Relaxed surfaces of MgNb2O4 (Pnnm)

Miller indices refer to the conventional cell with roughly a = 10.4 Å, b = 5.0 Å, c = 2.9 Å. A slab's termination, or an adsorbate's site, needn't be the most stable one. Unless it was free, the lattice is the bulk crystal's, which may come from another functional.

A (100) slab (4 Mg, 8 Nb and 16 O atoms), relaxed in r2SCAN+rVV10:
28
Lattice="5.0224 0 0 0 5.8364 0 0 0 25.3355" pbc="T T F"
Mg 2.475 1.459 7.646
O 1.634 0.051 8.689
O 4.05 1.459 8.747
O 1.634 2.867 8.689
O 4.056 4.377 8.826
Nb 0.753 4.377 9.933
Nb 0.742 1.459 9.998
Nb 3.258 2.937 10.09
Nb 3.258 5.817 10.09
O 1.515 2.933 11.277
O 1.515 5.822 11.277
O 4.176 1.459 11.412
O 4.202 4.377 11.398
Mg 0 0 12.668
Mg 0 2.918 12.668
O 0.821 1.459 13.938
O 0.846 4.377 13.924
O 3.507 0.014 14.058
O 3.507 2.904 14.058
Nb 1.765 0.019 15.246
Nb 1.765 2.899 15.246
Nb 4.281 4.377 15.338
Nb 4.269 1.459 15.402
O 0.967 1.459 16.51
O 3.388 2.969 16.647
O 0.972 4.377 16.589
O 3.388 5.786 16.647
Mg 2.548 4.377 17.69

A (100) slab (2 Mg, 4 Nb and 8 O atoms), relaxed in r2SCAN+rVV10 with the first 7 atoms held:
14
Lattice="2.9182 0 0 0 5.0224 0 0 0 24.0741" pbc="T T F"
Nb 1.459 0.736 9.953
Nb 0 3.247 10.105
O 0 1.5 11.274
O 1.459 4.186 11.406
Mg 0 0 12.668
O 1.459 0.837 13.929
O 0 3.523 14.062
Mg 1.459 2.544 7.373
O 0 1.668 8.638
O 1.459 4.02 8.769
Nb 0 1.788 15.263
Nb 1.459 4.27 15.386
O 1.459 0.959 16.443
O 0 3.412 16.506

A (110) slab (6 Mg, 12 Nb and 24 O atoms), relaxed in r2SCAN+rVV10:
42
Lattice="2.9182 0 0 0 11.6895 0 0 0 29.259" pbc="T T F"
Nb 0 1.804 7.466
O 1.459 3.247 7.571
O 1.459 0.912 8.783
O 0 9.886 9.368
Nb 1.459 2.902 9.613
O 0 4.502 9.951
Mg 0 0.08 10.075
O 0 7.415 10.235
Mg 1.459 6.015 10.324
Nb 1.459 8.98 10.461
O 0 2.015 10.846
O 1.459 10.941 11.358
Nb 0 3.782 11.982
O 1.459 5.299 12.165
O 1.459 8.629 12.546
Nb 0 10.136 12.717
O 1.459 2.967 13.365
O 0 0.26 13.807
Nb 1.459 4.935 14.216
O 0 6.526 14.493
Mg 0 2.158 14.629
Mg 1.459 8.003 14.629
O 0 9.479 14.766
Nb 1.459 11.07 15.043
O 0 4.056 15.452
O 1.459 1.349 15.894
Nb 0 5.869 16.542
O 1.459 7.376 16.713
O 1.459 10.706 17.094
Nb 0 0.533 17.277
O 1.459 5.065 17.901
O 0 2.301 18.413
Nb 1.459 7.026 18.798
Mg 1.459 9.99 18.935
O 0 8.59 19.024
Mg 0 4.236 19.184
O 0 11.503 19.308
Nb 1.459 1.414 19.646
O 0 6.12 19.891
O 1.459 3.404 20.476
O 1.459 1.069 21.688
Nb 0 2.511 21.793

A (011) slab (10 Mg, 20 Nb and 40 O atoms), relaxed in r2SCAN+rVV10:
70
Lattice="5.8087 0 0 0 10.5555 0 0 0 28.1356" pbc="T T F"
Nb 2.965 2.561 7.53
Nb 0.061 2.717 7.53
O 1.414 1.296 8.259
O 4.514 1.33 8.28
O 1.609 3.948 8.28
O 4.318 3.981 8.259
Mg 2.976 5.31 9.123
Mg 0.072 10.523 9.123
O 4.17 6.744 9.739
O 1.266 9.089 9.739
O 1.49 6.518 9.93
O 4.395 9.315 9.93
Nb 1.515 2.584 9.958
Nb 4.419 2.694 9.958
Nb 5.717 7.833 10.57
Nb 2.813 8 10.57
O 5.8 1.279 10.756
O 3.019 1.407 10.835
O 0.115 3.871 10.835
O 2.895 3.998 10.756
Mg 1.433 5.294 11.544
Mg 4.337 10.539 11.544
O 2.757 6.705 12.246
O 5.662 9.128 12.246
O 5.789 6.552 12.339
O 2.885 9.281 12.339
Nb 0.055 2.563 12.486
Nb 2.96 2.715 12.486
Nb 4.258 7.84 13.127
Nb 1.354 7.993 13.127
O 4.323 1.256 13.259
O 1.419 4.022 13.259
O 1.566 1.395 13.358
O 4.471 3.882 13.358
Mg 2.877 0 14.068
Mg 5.781 5.278 14.068
O 1.282 6.673 14.777
O 4.187 9.16 14.777
O 4.334 6.534 14.877
O 1.43 9.299 14.877
Nb 4.399 2.562 15.008
Nb 1.495 2.716 15.008
Nb 2.793 7.841 15.649
Nb 5.698 7.993 15.649
O 2.868 1.274 15.796
O 5.773 4.004 15.796
O 0.092 1.428 15.889
O 2.996 3.85 15.889
Mg 1.416 0.016 16.592
Mg 4.321 5.261 16.592
O 5.639 6.685 17.301
O 2.734 9.149 17.301
O 2.858 6.557 17.38
O 5.762 9.276 17.38
Nb 2.94 2.555 17.565
Nb 0.036 2.723 17.565
O 1.358 1.24 18.206
O 4.263 4.037 18.206
Nb 1.334 7.862 18.177
Nb 4.238 7.972 18.177
O 4.487 1.467 18.397
O 1.583 3.811 18.397
Mg 5.681 0.032 19.012
Mg 2.777 5.245 19.012
O 1.435 6.574 19.876
O 4.144 6.608 19.855
O 1.239 9.225 19.855
O 4.339 9.259 19.876
Nb 5.692 7.839 20.606
Nb 2.788 7.995 20.606
